Relaxed structures from a DFT study of the etch step (*O)3Si(SH) + HCl(g) → (*O)2SiCl(SH) + *OH (HCl breaking the Si-O back bond) on α-cristobalite SiO2(101) with 4.9 single silanols per nm²

They can include metastable forms, forms that only their symmetry keeps from distorting, and reference structures, such as a clean host or a free molecule. Many lattices were held, and may come from another functional. Learned potentials proposed many of the starting structures, and made any amorphous part.

A slab (1 Cl, 17 H, 63 O, 1 S and 32 Si atoms), relaxed in r2SCAN+rVV10 with the first 40 atoms held:
114
Lattice="12.8567 0 0 -2.0524 12.6918 0 0 0 22.5" pbc="T T F"
H 7.08 2.814 6
H 3.353 5.987 6
H -0.375 9.16 6
H 8.755 12.333 6
H 1.73 0.184 6.474
H 10.859 3.357 6.474
H 7.132 6.53 6.474
H 3.405 9.703 6.474
O 5.86 1.102 7.332
O 2.133 4.275 7.332
O 11.262 7.448 7.332
O 7.535 10.621 7.332
Si 6.589 2.542 7.355
Si 2.862 5.715 7.355
Si -0.866 8.888 7.355
Si 8.264 12.061 7.355
Si 2.254 0.295 7.843
O 9.267 0.518 7.774
Si 11.383 3.467 7.843
O 5.539 3.691 7.774
Si 7.656 6.64 7.843
O 1.812 6.864 7.774
Si 3.929 9.813 7.843
O 10.941 10.037 7.774
O 0 2.816 7.898
O 9.129 5.989 7.898
O 5.402 9.162 7.898
O 1.675 12.335 7.898
Si 5.232 0.017 8.345
O 2.383 1.84 8.29
Si 1.505 3.19 8.345
O 11.512 5.013 8.29
Si 10.634 6.363 8.345
O 7.785 8.186 8.29
Si 6.907 9.536 8.345
O 4.058 11.358 8.29
O 7.806 2.577 8.414
O 4.078 5.75 8.414
O 0.351 8.923 8.414
O 9.481 12.096 8.414
Si 5.377 4.894 8.85
Si 10.778 11.238 8.847
Si 9.109 1.72 8.851
O 10.409 2.677 8.865
O 6.681 5.847 8.867
Si 1.646 8.064 8.851
O 2.953 9.017 8.867
O -0.772 12.191 8.866
O 5.253 0.622 9.847
O 1.551 3.847 9.815
O 10.65 7.014 9.821
O 6.947 10.152 9.835
O 5.185 4.317 10.35
O 1.414 7.487 10.341
O 10.558 10.658 10.334
O 8.941 1.144 10.351
O 0.165 2.125 11.211
Si 4.638 0.381 11.32
Si 0.903 3.564 11.259
O 9.234 5.345 11.252
Si 10.015 6.763 11.281
O 5.469 8.542 11.302
Si 6.311 9.925 11.296
O 1.801 11.658 11.331
O -0.146 4.734 11.616
O 5.33 11.171 11.615
O 3.637 1.599 11.676
O 8.999 7.961 11.65
Si -1.753 10.841 11.845
Si 9.471 1.368 11.868
Si 5.709 4.535 11.864
Si 1.946 7.635 11.861
O 3.422 7.001 11.984
O -0.295 10.162 11.988
O 10.941 0.742 12.09
O 7.171 3.896 12.088
O 9.578 2.933 12.237
O -1.584 12.401 12.233
Si 12.494 1.089 12.347
O 5.816 6.093 12.264
O 2.075 9.189 12.303
O 5.817 0.395 12.434
O 2.076 3.598 12.372
Si 8.713 4.291 12.373
O 11.204 6.765 12.375
Si 4.931 7.442 12.37
O 7.47 9.921 12.421
Si 1.222 10.563 12.372
O 8.436 0.596 12.845
Si 3.391 2.759 12.78
Si -0.365 5.869 12.755
O 0.932 6.837 12.838
Si 8.814 9.091 12.804
O 10.071 10.107 12.84
Si 5.124 12.282 12.778
O 4.689 3.74 12.856
O -0.146 1.773 13.812
O 1.366 11.252 13.838
O 8.838 4.938 13.853
O 5.095 7.985 13.885
H 4.865 8.906 14.084
H 0.745 1.703 14.184
O 3.035 2.148 14.24
H 9.726 5.053 14.217
O -0.725 5.166 14.176
H -0.39 4.275 14.328
O 8.706 8.457 14.285
H 8.09 7.731 14.423
H 5.82 3.13 14.466
H 1.197 10.713 14.614
H 3.742 1.729 14.747
S 4.864 11.335 14.667
H 6.184 11.111 14.796
Cl 6.154 2.332 15.423

A slab (1 Cl, 17 H, 63 O, 1 S and 32 Si atoms), relaxed in r2SCAN+rVV10 with the first 40 atoms held:
114
Lattice="12.8567 0 0 -2.0524 12.6918 0 0 0 22.5" pbc="T T F"
H 7.08 2.814 6
H 3.353 5.987 6
H -0.375 9.16 6
H 8.755 12.333 6
H 1.73 0.184 6.474
H 10.859 3.357 6.474
H 7.132 6.53 6.474
H 3.405 9.703 6.474
O 5.86 1.102 7.332
O 2.133 4.275 7.332
O 11.262 7.448 7.332
O 7.535 10.621 7.332
Si 6.589 2.542 7.355
Si 2.862 5.715 7.355
Si -0.866 8.888 7.355
Si 8.264 12.061 7.355
Si 2.254 0.295 7.843
O 9.267 0.518 7.774
Si 11.383 3.467 7.843
O 5.539 3.691 7.774
Si 7.656 6.64 7.843
O 1.812 6.864 7.774
Si 3.929 9.813 7.843
O 10.941 10.037 7.774
O 0 2.816 7.898
O 9.129 5.989 7.898
O 5.402 9.162 7.898
O 1.675 12.335 7.898
Si 5.232 0.017 8.345
O 2.383 1.84 8.29
Si 1.505 3.19 8.345
O 11.512 5.013 8.29
Si 10.634 6.363 8.345
O 7.785 8.186 8.29
Si 6.907 9.536 8.345
O 4.058 11.358 8.29
O 7.806 2.577 8.414
O 4.078 5.75 8.414
O 0.351 8.923 8.414
O 9.481 12.096 8.414
Si 5.379 4.895 8.846
Si 10.778 11.237 8.848
Si 9.107 1.718 8.858
O 10.41 2.672 8.866
O 6.681 5.851 8.865
Si 1.65 8.065 8.853
O 2.953 9.024 8.866
O -0.771 12.189 8.869
O 5.241 0.672 9.813
O 1.546 3.817 9.83
O 10.749 6.979 9.822
O 6.823 10.203 9.831
O 5.204 4.309 10.341
O 1.47 7.482 10.347
O 10.543 10.654 10.334
O 8.932 1.162 10.374
O 0.171 2.082 11.243
O 9.284 5.253 11.159
Si 10.092 6.655 11.249
Si 4.651 0.519 11.301
Si 0.897 3.531 11.273
O 5.653 8.481 11.398
Si 6.439 9.893 11.372
O 3.469 1.612 11.542
O 2.067 11.71 11.526
O -0.155 4.703 11.617
O 9.057 7.828 11.582
O -0.147 10.266 11.774
Si -1.666 10.791 11.812
Si 9.486 1.364 11.887
Si 5.714 4.487 11.866
Si 2.011 7.641 11.867
O 7.192 3.827 12.05
O 3.495 7.021 12.015
O 10.937 0.692 12.087
O 5.558 11.041 12.129
H 6.436 1.584 12.186
O 7.797 9.922 12.234
O 9.628 2.924 12.268
Si 8.733 4.263 12.32
O 5.865 6.029 12.296
O 2.145 9.192 12.295
O -1.614 12.335 12.285
O 5.818 0.866 12.366
Si 12.492 1.037 12.369
O 2.042 3.61 12.417
O 11.222 6.685 12.403
Si 5.009 7.403 12.43
Si 1.31 10.572 12.397
Si 3.358 2.724 12.727
Si 8.982 8.959 12.729
O 4.673 3.671 12.794
Si -0.305 5.839 12.767
O 0.98 6.82 12.813
O 10.314 9.88 12.825
O 8.432 0.697 12.918
Si 5.878 11.941 13.455
O -0.17 1.709 13.84
O 8.882 5.008 13.764
O 5.031 7.972 13.943
O 1.119 11.049 13.935
H 0.713 1.616 14.225
O 3.047 2.032 14.166
H 9.75 4.922 14.184
O -0.627 5.154 14.205
H 8.731 7.309 14.195
O 8.623 8.268 14.151
H 8.35 11.485 14.205
H 5.873 8.23 14.335
H -0.212 4.307 14.401
H 3.688 1.404 14.512
H 1.893 10.967 14.501
Cl 4.233 11.94 14.695
S 7.241 11.276 14.934

A slab (1 Cl, 17 H, 63 O, 1 S and 32 Si atoms), relaxed in r2SCAN+rVV10 with the first 40 atoms held:
114
Lattice="12.8567 0 0 -2.0524 12.6918 0 0 0 22.5" pbc="T T F"
H 7.08 2.814 6
H 3.353 5.987 6
H -0.375 9.16 6
H 8.755 12.333 6
H 1.73 0.184 6.474
H 10.859 3.357 6.474
H 7.132 6.53 6.474
H 3.405 9.703 6.474
O 5.86 1.102 7.332
O 2.133 4.275 7.332
O 11.262 7.448 7.332
O 7.535 10.621 7.332
Si 6.589 2.542 7.355
Si 2.862 5.715 7.355
Si -0.866 8.888 7.355
Si 8.264 12.061 7.355
Si 2.254 0.295 7.843
O 9.267 0.518 7.774
Si 11.383 3.467 7.843
O 5.539 3.691 7.774
Si 7.656 6.64 7.843
O 1.812 6.864 7.774
Si 3.929 9.813 7.843
O 10.941 10.037 7.774
O 0 2.816 7.898
O 9.129 5.989 7.898
O 5.402 9.162 7.898
O 1.675 12.335 7.898
Si 5.232 0.017 8.345
O 2.383 1.84 8.29
Si 1.505 3.19 8.345
O 11.512 5.013 8.29
Si 10.634 6.363 8.345
O 7.785 8.186 8.29
Si 6.907 9.536 8.345
O 4.058 11.358 8.29
O 7.806 2.577 8.414
O 4.078 5.75 8.414
O 0.351 8.923 8.414
O 9.481 12.096 8.414
Si 9.105 1.718 8.849
Si 1.648 8.066 8.848
Si 10.783 11.241 8.844
O 10.406 2.675 8.866
Si 5.377 4.891 8.853
O 6.68 5.848 8.868
O 2.956 9.016 8.867
O -0.772 12.195 8.866
O 5.285 0.667 9.818
O 1.528 3.836 9.824
O 10.644 6.983 9.838
O 6.937 10.151 9.844
O 8.913 1.106 10.331
O 5.181 4.311 10.35
O 1.41 7.499 10.338
O 10.602 10.653 10.336
O 1.881 11.62 11.222
Si 4.659 0.373 11.27
O 0.118 2.161 11.252
Si 0.9 3.578 11.287
O 9.245 5.323 11.321
Si 10.05 6.725 11.314
O 5.55 8.452 11.279
Si 6.322 9.872 11.308
O 3.601 1.534 11.631
O -0.112 4.775 11.664
O 9.035 7.932 11.695
O 5.296 11.059 11.701
Si 9.46 1.306 11.843
Si 1.985 7.658 11.842
Si -1.686 10.881 11.834
Si 5.697 4.455 11.878
O 3.448 6.983 11.919
O 10.925 0.657 12.022
O -0.226 10.227 12.023
O 7.175 3.833 12.052
O 9.592 2.871 12.199
O -1.559 12.44 12.21
Si 12.448 1.087 12.349
O 5.816 6.012 12.321
Si 4.953 7.378 12.337
O 2.155 9.212 12.263
Si 1.313 10.589 12.344
O 5.842 0.417 12.375
O 2.091 3.567 12.38
Si 8.713 4.211 12.379
O 11.237 6.763 12.405
O 7.497 9.885 12.427
O 8.427 0.543 12.829
Si 3.382 2.676 12.764
O 4.674 3.652 12.838
Si -0.296 5.914 12.811
O 0.984 6.898 12.849
Si 8.873 9.125 12.766
O 10.136 10.119 12.822
Si 5.098 12.246 12.788
O 12.532 1.702 13.844
O 5.029 8.084 13.8
O 1.443 11.286 13.809
O 8.975 4.721 13.894
H 0.546 1.918 14.199
O 3.049 1.973 14.19
H 2.323 11.235 14.225
H 3.281 1.041 14.285
O -0.45 5.293 14.293
O 8.744 8.521 14.3
H 4.938 10.149 14.317
H 8.288 5.176 14.399
H 11.617 4.771 14.469
H 5.369 7.553 14.536
S 4.72 11.423 14.713
H 9.548 8.599 14.825
H 7.777 7.498 15.052
Cl 7.057 6.591 15.731

A slab (1 Cl, 17 H, 63 O, 1 S and 32 Si atoms), relaxed in r2SCAN+rVV10 with the first 40 atoms held:
114
Lattice="12.8567 0 0 -2.0524 12.6918 0 0 0 22.5" pbc="T T F"
H 7.08 2.814 6
H 3.353 5.987 6
H -0.375 9.16 6
H 8.755 12.333 6
H 1.73 0.184 6.474
H 10.859 3.357 6.474
H 7.132 6.53 6.474
H 3.405 9.703 6.474
O 5.86 1.102 7.332
O 2.133 4.275 7.332
O 11.262 7.448 7.332
O 7.535 10.621 7.332
Si 6.589 2.542 7.355
Si 2.862 5.715 7.355
Si -0.866 8.888 7.355
Si 8.264 12.061 7.355
Si 2.254 0.295 7.843
O 9.267 0.518 7.774
Si 11.383 3.467 7.843
O 5.539 3.691 7.774
Si 7.656 6.64 7.843
O 1.812 6.864 7.774
Si 3.929 9.813 7.843
O 10.941 10.037 7.774
O 0 2.816 7.898
O 9.129 5.989 7.898
O 5.402 9.162 7.898
O 1.675 12.335 7.898
Si 5.232 0.017 8.345
O 2.383 1.84 8.29
Si 1.505 3.19 8.345
O 11.512 5.013 8.29
Si 10.634 6.363 8.345
O 7.785 8.186 8.29
Si 6.907 9.536 8.345
O 4.058 11.358 8.29
O 7.806 2.577 8.414
O 4.078 5.75 8.414
O 0.351 8.923 8.414
O 9.481 12.096 8.414
Si 10.783 11.241 8.845
Si 9.107 1.719 8.85
O 10.408 2.676 8.865
Si 5.377 4.891 8.857
O 6.68 5.847 8.866
Si 1.645 8.064 8.851
O 2.955 9.014 8.867
O -0.772 12.195 8.866
O 5.275 0.657 9.823
O 1.548 3.843 9.817
O 10.651 6.994 9.832
O 6.922 10.141 9.849
O 8.932 1.12 10.34
O 1.391 7.502 10.342
O 10.593 10.669 10.342
O 5.184 4.317 10.357
O 0.101 2.15 11.193
O 1.859 11.613 11.235
Si 4.637 0.369 11.271
Si 0.884 3.567 11.254
O 9.205 5.342 11.271
Si 10.008 6.745 11.289
O 5.485 8.471 11.282
Si 6.29 9.874 11.31
O 3.576 1.536 11.618
O -0.145 4.758 11.605
O 9.014 7.966 11.648
O 5.283 11.085 11.69
Si 9.438 1.344 11.864
Si 5.67 4.48 11.897
Si 1.931 7.648 11.861
Si -1.725 10.888 11.851
O 3.395 6.983 11.958
O 10.91 0.724 12.102
O 7.15 3.873 12.1
O -0.263 10.246 12.052
O 9.556 2.912 12.214
O -1.596 12.449 12.24
Si 12.452 1.12 12.345
O 5.763 6.037 12.328
O 2.09 9.198 12.3
O 5.812 0.423 12.384
O 2.046 3.562 12.378
Si 8.689 4.266 12.379
O 11.184 6.757 12.401
Si 4.903 7.401 12.357
O 7.454 9.874 12.438
Si 1.28 10.596 12.365
Si 3.351 2.678 12.748
O 8.396 0.572 12.831
O 4.634 3.658 12.833
Si -0.366 5.873 12.759
O 0.912 6.862 12.843
Si 8.833 9.114 12.771
O 10.088 10.127 12.824
Si 5.078 12.259 12.789
O -0.186 1.824 13.801
O 4.976 8.12 13.809
O 1.425 11.305 13.824
O 8.862 4.877 13.869
H 0.72 1.786 14.144
O 2.979 1.961 14.164
H 9.761 4.946 14.214
O -0.706 5.151 14.176
H 2.307 11.247 14.234
H 3.293 1.057 14.291
H -0.402 4.242 14.294
O 8.701 8.464 14.271
H 4.924 10.153 14.308
H 5.34 7.624 14.564
S 4.715 11.427 14.711
H 9.516 8.452 14.782
H 7.591 7.429 15.19
Cl 6.772 6.798 15.996

A slab (1 Cl, 17 H, 63 O, 1 S and 32 Si atoms), relaxed in r2SCAN+rVV10 with the first 40 atoms held:
114
Lattice="12.8567 0 0 -2.0524 12.6918 0 0 0 22.5" pbc="T T F"
H 7.08 2.814 6
H 3.353 5.987 6
H -0.375 9.16 6
H 8.755 12.333 6
H 1.73 0.184 6.474
H 10.859 3.357 6.474
H 7.132 6.53 6.474
H 3.405 9.703 6.474
O 5.86 1.102 7.332
O 2.133 4.275 7.332
O 11.262 7.448 7.332
O 7.535 10.621 7.332
Si 6.589 2.542 7.355
Si 2.862 5.715 7.355
Si -0.866 8.888 7.355
Si 8.264 12.061 7.355
Si 2.254 0.295 7.843
O 9.267 0.518 7.774
Si 11.383 3.467 7.843
O 5.539 3.691 7.774
Si 7.656 6.64 7.843
O 1.812 6.864 7.774
Si 3.929 9.813 7.843
O 10.941 10.037 7.774
O 0 2.816 7.898
O 9.129 5.989 7.898
O 5.402 9.162 7.898
O 1.675 12.335 7.898
Si 5.232 0.017 8.345
O 2.383 1.84 8.29
Si 1.505 3.19 8.345
O 11.512 5.013 8.29
Si 10.634 6.363 8.345
O 7.785 8.186 8.29
Si 6.907 9.536 8.345
O 4.058 11.358 8.29
O 7.806 2.577 8.414
O 4.078 5.75 8.414
O 0.351 8.923 8.414
O 9.481 12.096 8.414
Si 9.111 1.723 8.846
Si 10.773 11.236 8.85
O 10.41 2.68 8.865
Si 5.378 4.892 8.853
O 6.68 5.849 8.865
Si 1.649 8.065 8.857
O 2.953 9.021 8.865
O -0.772 12.185 8.869
O 1.538 3.844 9.814
O 10.682 7.022 9.813
O 6.921 10.177 9.826
O 5.24 0.597 9.863
O 8.952 1.153 10.349
O 5.203 4.302 10.348
O 10.499 10.659 10.331
O 1.458 7.496 10.358
O 0.174 2.11 11.225
O 9.211 5.352 11.185
Si 10.008 6.76 11.247
Si 4.618 0.38 11.339
Si 0.893 3.561 11.26
O 5.472 8.533 11.271
Si 6.288 9.929 11.283
O 1.782 11.662 11.4
O -0.169 4.728 11.607
O 8.984 7.957 11.588
O 5.292 11.157 11.645
O 3.634 1.609 11.693
Si 11.058 10.81 11.842
Si 9.479 1.404 11.86
Si 5.706 4.527 11.873
Si 1.937 7.669 11.898
O -0.339 10.131 11.903
O 10.932 0.763 12.116
O 7.181 3.912 12.109
O 3.417 7.059 12.105
O 9.597 2.969 12.225
O 5.824 6.099 12.22
O -1.629 12.366 12.246
Si 8.722 4.321 12.34
O 2.038 9.222 12.335
Si 12.495 1.078 12.366
O 2.069 3.624 12.364
O 11.163 6.75 12.377
Si 4.955 7.452 12.373
O 7.46 9.944 12.39
Si 1.132 10.564 12.407
O 5.8 0.39 12.465
Si -0.387 5.867 12.742
O 8.405 0.669 12.824
Si 3.383 2.783 12.788
O 4.671 3.759 12.85
O 0.901 6.841 12.829
Si 8.763 9.06 12.756
O 10.044 10.043 12.844
Si 5.136 12.31 12.765
O -0.124 1.761 13.825
O 8.944 5.023 13.796
O 5.127 8.081 13.863
O 0.96 11.119 13.908
H 9.849 4.977 14.141
H 0.78 1.716 14.174
O 2.979 2.179 14.237
O -0.762 5.159 14.161
H 6.034 8.158 14.194
O 8.404 8.318 14.157
H -0.371 4.296 14.343
H 8.722 7.414 14.275
H 4.511 10.306 14.359
H 1.621 11.569 14.445
S 5.163 11.432 14.717
H 3.608 1.652 14.752
H 3.607 12.377 15.594
Cl 4.56 0.191 16.191

A slab (1 Cl, 17 H, 63 O, 1 S and 32 Si atoms), relaxed in r2SCAN+rVV10 with the first 40 atoms held:
114
Lattice="12.8567 0 0 -2.0524 12.6918 0 0 0 22.5" pbc="T T F"
H 7.08 2.814 6
H 3.353 5.987 6
H -0.375 9.16 6
H 8.755 12.333 6
H 1.73 0.184 6.474
H 10.859 3.357 6.474
H 7.132 6.53 6.474
H 3.405 9.703 6.474
O 5.86 1.102 7.332
O 2.133 4.275 7.332
O 11.262 7.448 7.332
O 7.535 10.621 7.332
Si 6.589 2.542 7.355
Si 2.862 5.715 7.355
Si -0.866 8.888 7.355
Si 8.264 12.061 7.355
Si 2.254 0.295 7.843
O 9.267 0.518 7.774
Si 11.383 3.467 7.843
O 5.539 3.691 7.774
Si 7.656 6.64 7.843
O 1.812 6.864 7.774
Si 3.929 9.813 7.843
O 10.941 10.037 7.774
O 0 2.816 7.898
O 9.129 5.989 7.898
O 5.402 9.162 7.898
O 1.675 12.335 7.898
Si 5.232 0.017 8.345
O 2.383 1.84 8.29
Si 1.505 3.19 8.345
O 11.512 5.013 8.29
Si 10.634 6.363 8.345
O 7.785 8.186 8.29
Si 6.907 9.536 8.345
O 4.058 11.358 8.29
O 7.806 2.577 8.414
O 4.078 5.75 8.414
O 0.351 8.923 8.414
O 9.481 12.096 8.414
Si 5.377 4.894 8.849
Si 10.778 11.238 8.847
Si 9.109 1.72 8.85
O 10.409 2.678 8.865
O 6.681 5.847 8.867
Si 1.647 8.064 8.851
O 2.953 9.018 8.867
O -0.772 12.19 8.866
O 5.251 0.622 9.848
O 1.549 3.849 9.813
O 10.644 7.011 9.824
O 6.945 10.158 9.831
O 8.944 1.14 10.349
O 5.184 4.314 10.348
O 1.425 7.485 10.342
O 10.558 10.659 10.335
O 0.159 2.132 11.212
Si 4.635 0.388 11.321
Si 0.899 3.57 11.257
O 9.224 5.357 11.272
Si 10.011 6.772 11.288
O 5.468 8.55 11.297
Si 6.304 9.936 11.289
O 1.796 11.667 11.338
O -0.149 4.742 11.611
O 5.319 11.18 11.604
O 3.638 1.609 11.674
O 9.001 7.977 11.655
Si -1.753 10.845 11.846
Si 9.472 1.369 11.864
Si 5.709 4.534 11.861
Si 1.95 7.64 11.865
O 3.428 7.012 12.006
O -0.296 10.163 11.991
O 10.942 0.743 12.093
O 7.168 3.888 12.086
O 9.58 2.935 12.225
O 5.824 6.094 12.25
O -1.582 12.406 12.229
Si 12.494 1.093 12.348
O 2.075 9.196 12.3
O 5.814 0.402 12.436
O 2.073 3.606 12.369
Si 8.708 4.287 12.379
O 11.203 6.772 12.38
Si 4.945 7.445 12.368
O 7.465 9.942 12.411
Si 1.22 10.567 12.375
O 8.434 0.602 12.841
Si 3.389 2.768 12.779
Si -0.365 5.875 12.754
O 0.932 6.843 12.837
Si 8.805 9.111 12.803
O 10.071 10.114 12.845
Si 5.122 12.288 12.773
O 4.686 3.75 12.857
O -0.143 1.774 13.813
O 1.361 11.248 13.844
O 8.821 4.905 13.871
O 5.146 7.988 13.881
H 4.887 8.9 14.088
H 0.749 1.712 14.183
O 3.031 2.157 14.238
H 9.704 5.058 14.23
O -0.715 5.167 14.174
H -0.388 4.271 14.317
O 8.667 8.486 14.286
H 7.934 7.883 14.446
H 5.839 3.133 14.487
H 1.175 10.709 14.617
S 4.88 11.331 14.659
H 3.744 1.761 14.755
H 6.201 11.11 14.773
Cl 6.127 2.311 15.438

A slab (1 Cl, 17 H, 63 O, 1 S and 32 Si atoms), relaxed in r2SCAN+rVV10 with the first 40 atoms held:
114
Lattice="12.8567 0 0 -2.0524 12.6918 0 0 0 22.5" pbc="T T F"
H 7.08 2.814 6
H 3.353 5.987 6
H -0.375 9.16 6
H 8.755 12.333 6
H 1.73 0.184 6.474
H 10.859 3.357 6.474
H 7.132 6.53 6.474
H 3.405 9.703 6.474
O 5.86 1.102 7.332
O 2.133 4.275 7.332
O 11.262 7.448 7.332
O 7.535 10.621 7.332
Si 6.589 2.542 7.355
Si 2.862 5.715 7.355
Si -0.866 8.888 7.355
Si 8.264 12.061 7.355
Si 2.254 0.295 7.843
O 9.267 0.518 7.774
Si 11.383 3.467 7.843
O 5.539 3.691 7.774
Si 7.656 6.64 7.843
O 1.812 6.864 7.774
Si 3.929 9.813 7.843
O 10.941 10.037 7.774
O 0 2.816 7.898
O 9.129 5.989 7.898
O 5.402 9.162 7.898
O 1.675 12.335 7.898
Si 5.232 0.017 8.345
O 2.383 1.84 8.29
Si 1.505 3.19 8.345
O 11.512 5.013 8.29
Si 10.634 6.363 8.345
O 7.785 8.186 8.29
Si 6.907 9.536 8.345
O 4.058 11.358 8.29
O 7.806 2.577 8.414
O 4.078 5.75 8.414
O 0.351 8.923 8.414
O 9.481 12.096 8.414
Si 5.382 4.895 8.843
Si 9.104 1.718 8.851
O 10.407 2.67 8.868
O 6.679 5.852 8.861
Si 1.651 8.065 8.855
O 2.952 9.022 8.862
Si 10.78 11.238 8.853
O -0.772 12.192 8.864
O 5.254 0.635 9.846
O 1.519 3.849 9.816
O 10.641 7.037 9.812
O 6.974 10.154 9.822
O 5.223 4.288 10.329
O 1.463 7.483 10.349
O 8.889 1.116 10.351
O 10.574 10.675 10.35
H 5.444 12.061 10.773
O -0.017 2.27 11.238
Si 0.81 3.662 11.249
Si 9.931 6.902 11.25
Si 6.216 10.054 11.246
Si 4.569 0.54 11.309
O 9.049 5.543 11.253
O 5.198 11.312 11.333
O 5.374 8.681 11.359
O 1.755 11.818 11.431
O 3.541 1.776 11.531
O -0.183 4.903 11.538
O 8.978 8.164 11.555
Si 9.382 1.494 11.862
Si 5.66 4.615 11.851
Si 1.916 7.74 11.887
Si 11.048 10.949 11.877
O 9.542 3.09 12.017
O 5.788 6.197 12.102
O -0.344 10.331 12.117
O 10.816 0.84 12.176
O 7.111 3.986 12.214
O 3.376 7.118 12.168
O 2.03 9.316 12.203
O -1.695 12.53 12.186
Si 8.669 4.41 12.345
O 5.715 0.738 12.432
Si 12.378 1.201 12.373
O 1.948 3.668 12.4
O 11.089 6.86 12.382
Si 4.919 7.53 12.41
O 7.366 10.112 12.384
Si 1.198 10.678 12.447
Si 3.318 2.869 12.72
Si -0.437 5.997 12.71
Si 8.692 9.254 12.728
O 4.571 3.897 12.806
O 0.832 6.99 12.832
O 8.302 0.901 12.903
O 9.975 10.234 12.855
Si 6.857 0.612 13.551
O -0.219 1.851 13.843
O 8.966 4.945 13.849
O 5.133 8.018 13.936
O 1.311 11.181 13.981
H 9.895 4.952 14.127
O -0.809 5.237 14.106
O 8.323 8.508 14.127
H 0.665 1.727 14.216
O 3.066 2.169 14.16
H 6.037 8.22 14.214
H -0.349 4.415 14.309
H 6.519 3.025 14.415
H 8.854 7.754 14.404
H 2.182 11.146 14.393
Cl 4.749 11.464 14.443
H 3.849 1.906 14.666
S 6.437 1.914 15.171

A slab (1 Cl, 17 H, 63 O, 1 S and 32 Si atoms), relaxed in r2SCAN+rVV10 with the first 40 atoms held:
114
Lattice="12.8567 0 0 -2.0524 12.6918 0 0 0 22.5" pbc="T T F"
H 7.08 2.814 6
H 3.353 5.987 6
H -0.375 9.16 6
H 8.755 12.333 6
H 1.73 0.184 6.474
H 10.859 3.357 6.474
H 7.132 6.53 6.474
H 3.405 9.703 6.474
O 5.86 1.102 7.332
O 2.133 4.275 7.332
O 11.262 7.448 7.332
O 7.535 10.621 7.332
Si 6.589 2.542 7.355
Si 2.862 5.715 7.355
Si -0.866 8.888 7.355
Si 8.264 12.061 7.355
Si 2.254 0.295 7.843
O 9.267 0.518 7.774
Si 11.383 3.467 7.843
O 5.539 3.691 7.774
Si 7.656 6.64 7.843
O 1.812 6.864 7.774
Si 3.929 9.813 7.843
O 10.941 10.037 7.774
O 0 2.816 7.898
O 9.129 5.989 7.898
O 5.402 9.162 7.898
O 1.675 12.335 7.898
Si 5.232 0.017 8.345
O 2.383 1.84 8.29
Si 1.505 3.19 8.345
O 11.512 5.013 8.29
Si 10.634 6.363 8.345
O 7.785 8.186 8.29
Si 6.907 9.536 8.345
O 4.058 11.358 8.29
O 7.806 2.577 8.414
O 4.078 5.75 8.414
O 0.351 8.923 8.414
O 9.481 12.096 8.414
Si 5.382 4.895 8.843
Si 9.103 1.718 8.85
O 10.407 2.669 8.868
O 6.68 5.851 8.862
Si 1.651 8.067 8.862
O 2.954 9.021 8.862
Si 10.776 11.239 8.851
O -0.771 12.188 8.865
O 5.292 0.622 9.846
O 1.528 3.826 9.83
O 10.646 7.035 9.811
O 6.978 10.147 9.824
O 8.876 1.115 10.346
O 5.219 4.283 10.327
O 10.527 10.696 10.348
O 1.462 7.529 10.374
H 5.45 12.039 10.76
O -0.002 2.215 11.232
O 9.064 5.512 11.233
Si 9.94 6.875 11.248
Si 4.598 0.502 11.299
Si 0.827 3.607 11.265
Si 6.228 10.042 11.253
O 5.211 11.301 11.337
O 5.392 8.666 11.371
O 1.767 11.786 11.396
O 3.558 1.735 11.489
O -0.162 4.845 11.572
O 8.978 8.127 11.567
Si 9.375 1.476 11.857
Si 5.659 4.598 11.851
Si 1.906 7.751 11.924
Si 11.039 10.922 11.867
O 9.553 3.069 12.031
O -0.347 10.293 12.01
O 10.807 0.799 12.14
O 5.772 6.176 12.118
O 7.116 3.973 12.201
O 3.374 7.134 12.178
O -1.694 12.494 12.245
Si 8.675 4.392 12.336
O 1.993 9.31 12.329
O 5.712 0.695 12.449
Si 12.36 1.165 12.369
O 1.956 3.569 12.431
O 11.1 6.82 12.375
Si 4.921 7.523 12.425
O 7.387 10.099 12.382
Si 1.166 10.689 12.436
Si 3.353 2.798 12.703
Si -0.431 5.957 12.723
Si 8.698 9.223 12.735
O 4.575 3.857 12.8
O 0.836 6.95 12.844
O 8.299 0.892 12.9
O 9.993 10.187 12.86
Si 6.868 0.558 13.562
O -0.29 1.849 13.836
O 8.96 4.948 13.835
O 1.252 11.256 13.949
O 5.143 8 13.951
O 3.202 2 14.118
H 9.887 4.954 14.122
O -0.819 5.21 14.122
O 8.321 8.481 14.134
H 1.088 12.194 14.097
H 6.044 8.217 14.226
H 0.562 1.71 14.263
H -0.403 4.36 14.305
H 6.585 2.995 14.41
H 8.814 7.695 14.387
Cl 4.811 11.434 14.454
H 4.017 1.959 14.65
S 6.445 1.891 15.168
